Relaxed surfaces of YCrRu (Imma)

Miller indices refer to the conventional cell with roughly a = 5.4 Å, b = 5.3 Å, c = 7.5 Å. A slab's termination, or an adsorbate's site, needn't be the most stable one. Unless it was free, the lattice is the bulk crystal's, which may come from another functional.

A (011) slab (12 Cr, 12 Ru and 12 Y atoms, net moment 1.1 μB), relaxed in r2SCAN:
36
Lattice="5.457 0 0 0 9.3283 0 0 0 28.1276" pbc="T T F"
Y 0 4.176 7.923
Cr 0 7.73 8.123
Y 2.728 1.074 8.265
Cr 2.728 5.937 9.471
Cr 0 1.208 9.689
Ru 1.483 3.466 9.884
Ru 3.974 3.466 9.884
Ru 1.463 8.352 9.883
Ru 3.994 8.352 9.883
Y 0 5.925 11.01
Y 2.728 1.219 11.539
Cr 0 2.765 11.885
Cr 2.728 7.339 11.966
Y 2.728 4.341 12.449
Y 0 8.884 12.505
Cr 0 4.278 13.95
Ru 1.362 1.866 14.069
Ru 4.095 1.866 14.069
Ru 1.372 6.551 14.087
Ru 4.085 6.551 14.087
Cr 2.728 8.819 14.196
Y 2.728 4.18 15.65
Y 0 8.752 15.707
Cr 0 5.751 16.163
Cr 2.728 0.973 16.296
Y 0 2.545 16.61
Y 2.728 7.155 17.141
Ru 1.244 0.296 18.273
Ru 4.213 0.296 18.273
Ru 1.265 4.741 18.265
Ru 4.192 4.741 18.265
Cr 2.728 2.557 18.478
Cr 0 7.153 18.675
Y 0 2.702 19.89
Cr 2.728 5.352 20.026
Y 2.728 8.914 20.231

A (011) slab (12 Cr, 12 Ru and 12 Y atoms, net moment 1.6 μB), relaxed in r2SCAN with the first 16 atoms held:
36
Lattice="5.457 0 0 0 9.3283 0 0 0 27.6003" pbc="T T F"
Y 2.728 4.078 11.391
Y 0 8.747 11.399
Cr 2.728 0.938 11.926
Cr 0 5.602 11.926
Y 0 2.457 12.453
Y 2.728 7.126 12.46
Ru 1.364 4.659 14.046
Ru 4.093 4.659 14.046
Ru 1.364 0.018 14.081
Ru 4.093 0.018 14.081
Cr 2.728 2.338 14.064
Cr 0 7.003 14.064
Y 0 2.22 15.674
Y 2.728 6.879 15.667
Cr 2.728 3.739 16.202
Cr 0 8.403 16.202
Cr 0 2.159 7.805
Cr 2.728 6.809 7.829
Y 2.728 3.596 8.145
Y 0 8.281 8.145
Cr 0 4.136 9.62
Cr 2.728 8.803 9.624
Ru 1.351 1.644 9.834
Ru 4.106 1.644 9.834
Ru 1.365 6.317 9.832
Ru 4.092 6.317 9.832
Y 0 5.284 16.741
Y 2.728 0.611 16.767
Cr 0 0.521 18.445
Ru 1.251 3.047 18.368
Ru 4.206 3.047 18.368
Cr 2.728 5.196 18.426
Ru 1.475 7.682 18.363
Ru 3.982 7.682 18.363
Y 2.728 1.271 19.892
Y 0 5.851 19.872

A (010) slab (12 Cr, 12 Ru and 12 Y atoms, net moment 7.7 μB), relaxed in r2SCAN:
36
Lattice="5.457 0 0 0 7.8031 0 0 0 30.6348" pbc="T T F"
Cr 0 0.329 7.674
Y 0 4.611 8.745
Y 2.728 7.051 8.847
Ru 1.411 2.03 9.181
Ru 4.046 2.03 9.181
Cr 0 7.744 10.125
Cr 2.728 3.982 10.153
Ru 1.357 5.808 11.35
Ru 4.1 5.808 11.35
Y 0 2.905 11.526
Y 2.728 0.955 11.566
Cr 0 7.688 12.745
Cr 2.728 3.918 12.786
Y 2.728 6.756 14.034
Ru 1.354 1.901 14.062
Ru 4.103 1.901 14.062
Y 0 4.838 14.054
Cr 2.728 3.839 15.323
Cr 0 7.74 15.312
Y 2.728 0.937 16.581
Y 0 2.855 16.601
Ru 1.375 5.802 16.573
Ru 4.082 5.802 16.573
Cr 0 0.016 17.849
Cr 2.728 3.787 17.89
Y 0 4.856 19.069
Y 2.728 6.807 19.109
Ru 1.371 1.906 19.285
Ru 4.086 1.906 19.285
Cr 0 0.08 20.482
Cr 2.728 3.842 20.51
Ru 1.318 5.932 21.454
Ru 4.139 5.932 21.454
Y 0 3.149 21.788
Y 2.728 0.71 21.89
Cr 2.728 4.231 22.961

A (121) slab (20 Cr, 20 Ru and 20 Y atoms, net moment 2.5 μB), relaxed in r2SCAN:
60
Lattice="9.5219 0 0 3.2671 10.3015 0 0 0 26.3581" pbc="T T F"
Ru 10.306 6.155 8.025
Y 4.298 2.425 8.393
Y 5.852 7.257 8.381
Cr 1.828 0.075 8.646
Cr 3.141 5.347 8.665
Cr 6.403 0.221 8.78
Cr 8.084 5.218 8.776
Y 10.343 3.167 8.879
Y 11.958 8.33 8.861
Ru 8.796 7.908 9.009
Ru 7.22 2.666 9.095
Ru 7.339 9.845 9.788
Ru 5.67 4.658 9.867
Y 8.84 0.871 10.717
Y 10.473 6.022 10.745
Ru 2.537 1.44 10.822
Cr 4.929 9.091 10.84
Cr 3.304 3.975 10.858
Ru 4.133 6.57 10.85
Cr 8.102 3.913 11.018
Cr 9.717 9.095 10.993
Y 5.65 1.841 11.308
Y 7.282 6.957 11.273
Ru 10.455 3.264 11.987
Ru 12.09 8.433 11.99
Y 5.648 4.776 12.913
Y 7.263 9.908 12.874
Ru 7.226 0.122 13.175
Cr 3.267 2.692 13.179
Cr 8.028 2.692 13.179
Ru 8.83 5.262 13.183
Cr 4.901 7.843 13.179
Cr 9.662 7.843 13.179
Y 0.886 0.608 13.445
Y 2.539 5.778 13.484
Ru 5.601 2.12 14.371
Ru 7.233 7.253 14.368
Y 10.406 3.544 15.05
Y 12.042 8.729 15.086
Cr 7.954 1.472 15.34
Cr 9.606 6.591 15.365
Cr 3.23 1.41 15.5
Ru 3.997 3.945 15.536
Cr 4.872 6.596 15.518
Ru 5.668 9.116 15.508
Y 7.216 4.514 15.641
Y 8.85 9.664 15.613
Ru 0.864 0.726 16.491
Ru 2.462 5.841 16.57
Ru 8.836 2.718 17.263
Ru 10.527 7.779 17.349
Y 5.713 2.218 17.479
Y 7.366 7.356 17.497
Cr 7.972 0.167 17.583
Cr 9.653 5.163 17.578
Cr 3.393 0.038 17.693
Cr 4.707 5.31 17.712
Y 2.236 2.96 17.965
Y 3.949 8.429 17.977
Ru 9.017 9.531 18.333
